Relaxed point defects in MgCd2O3 (C2/m)

Each is one defect in a periodic cell, named by the atoms that it adds and removes. Nearby atoms may have rearranged, and its site needn't be the most stable one. Unless it was free, the lattice is the bulk crystal's, which may come from another functional.

One Cd vacancy (Cd47Mg24O72, charge -2), relaxed in r2SCAN:
143
Lattice="10.2238 4.8223 -5.3003 4.6257 4.8223 10.5703 7.4378 -9.6447 -5.2969" pbc="T T T"
O 15.872 -3.119 -9.385
Cd 16.722 -4.805 -7.952
Cd 13.955 -3.221 -7.952
O 12.014 -6.537 -6.495
O 14.978 -4.827 -6.525
O 12.029 -3.126 -6.496
O 17.58 -3.119 -6.516
O 14.806 -1.712 -6.483
O 12.21 -0.012 -6.538
Cd 15.833 0.051 -5.397
Mg 10.213 -6.441 -5.296
Cd 13.003 -4.831 -5.303
Mg 10.242 -3.192 -5.318
Mg 15.799 -3.19 -5.315
Mg 13.021 -1.613 -5.307
Mg 18.592 -1.633 -5.309
Cd 10.223 -0.018 -5.299
Mg 12.992 1.626 -5.287
Mg 10.222 3.197 -5.297
O 8.544 -3.096 -4.217
O 8.424 -6.532 -4.117
O 11.026 -4.835 -4.066
O 13.997 -3.127 -4.115
O 11.237 -1.699 -4.121
O 16.769 -1.71 -4.108
O 8.244 0.005 -4.098
O 13.829 -0.011 -4.071
O 11.203 1.701 -4.109
O 8.432 3.108 -4.105
O 11.034 4.822 -4.078
Cd 12.054 -6.409 -2.653
Cd 6.503 -6.289 -2.652
Cd 14.855 -4.826 -2.669
Cd 9.189 -4.744 -2.682
Cd 12.052 -3.232 -2.665
Cd 14.864 -1.587 -2.679
Cd 6.506 -0.159 -2.654
Cd 12.057 -0.022 -2.668
Cd 17.641 -0.009 -2.675
Cd 14.856 1.576 -2.672
Cd 6.504 3.209 -2.652
Cd 12.063 3.231 -2.652
Cd 9.278 -8.041 -2.65
Cd 3.82 -4.743 -2.621
Cd 9.165 -1.648 -2.641
Cd 9.269 1.56 -2.648
O 10.18 -6.548 -1.201
O 13.12 -4.819 -1.231
O 10.164 -3.113 -1.198
O 15.724 -3.114 -1.214
O 1.774 -1.701 -1.187
O 12.944 -1.72 -1.206
O 18.511 -1.71 -1.209
O 4.764 0.005 -1.214
O 10.337 -0.009 -1.238
O 15.91 -0.007 -1.228
O 7.367 1.71 -1.201
O 12.938 1.699 -1.207
O 18.507 1.7 -1.207
O 10.15 3.109 -1.212
O 15.721 3.1 -1.208
O 13.113 4.816 -1.225
O 7.627 -4.918 -1.124
O 4.468 -3.098 -1.087
O 7.394 -1.668 -1.136
Mg 8.317 -3.209 -0.064
Mg 5.587 -1.659 -0.054
Cd 11.133 -4.83 -0.018
Mg 13.928 -3.207 -0.012
Mg 11.133 -1.627 -0.014
Mg 16.717 -1.63 -0.015
Cd 2.79 -0.014 -0.01
Cd 8.357 -0.003 0.002
Cd 13.925 -0.01 -0.019
Cd 19.503 -0.004 -0.016
Mg 5.573 1.608 -0.012
Mg 11.141 1.613 -0.02
Mg 16.711 1.615 -0.018
Mg 8.352 3.195 -0.017
Mg 13.927 3.191 -0.017
Cd 11.135 4.82 -0.017
O 6.557 -3.124 1.195
O 12.141 -3.122 1.176
O 3.751 -1.69 1.235
O 9.364 -1.72 1.197
O 14.919 -1.715 1.176
O 6.364 0.01 1.226
O 11.949 -0.001 1.198
O 17.526 -0.008 1.202
O 3.764 1.705 1.184
O 9.352 1.707 1.173
O 14.91 1.698 1.174
O 6.556 3.111 1.179
O 12.126 3.105 1.171
O 17.676 3.094 1.17
O 9.163 4.817 1.199
O 14.739 4.823 1.186
O 12.13 6.523 1.174
O 9.197 -4.837 1.255
Cd 10.22 -3.24 2.638
Cd 7.425 -1.593 2.62
Cd 12.99 -1.59 2.643
Cd 4.63 -0.001 2.643
Cd 10.217 -0.011 2.646
Cd 15.785 -0.009 2.625
Cd 7.415 1.585 2.636
Cd 12.997 1.581 2.638
Cd 10.204 3.234 2.639
Cd 15.81 3.24 2.614
Cd 13.008 4.817 2.625
Cd 10.211 6.411 2.626
Cd 15.808 6.404 2.631
Cd 13.006 8.042 2.639
O 8.441 -0.011 4.02
O 14.034 -0.013 4.042
O 13.886 3.135 4.027
O 11.26 4.837 4.022
O 11.256 -4.823 4.069
O 13.865 -3.119 4.085
O 11.092 -1.708 4.083
O 5.5 1.705 4.098
O 11.078 1.703 4.07
O 8.273 3.112 4.061
O 13.865 6.527 4.085
Mg 12.06 -3.19 5.282
Mg 9.268 -1.63 5.278
Cd 6.506 -0.008 5.284
Mg 3.711 1.617 5.283
Mg 9.319 1.615 5.33
Mg 6.501 3.199 5.284
Mg 12.048 3.164 5.317
Cd 9.278 4.823 5.266
Mg 12.056 6.43 5.279
Cd 12.025 0.054 5.364
O 10.008 -0.093 6.396
O 10.243 3.156 6.396
O 7.473 1.71 6.463
O 4.696 3.104 6.478
O 7.297 4.814 6.5
O 10.267 6.531 6.468
Cd 8.469 3.172 7.906
Cd 5.575 4.805 7.936
Cd 8.361 6.384 7.915
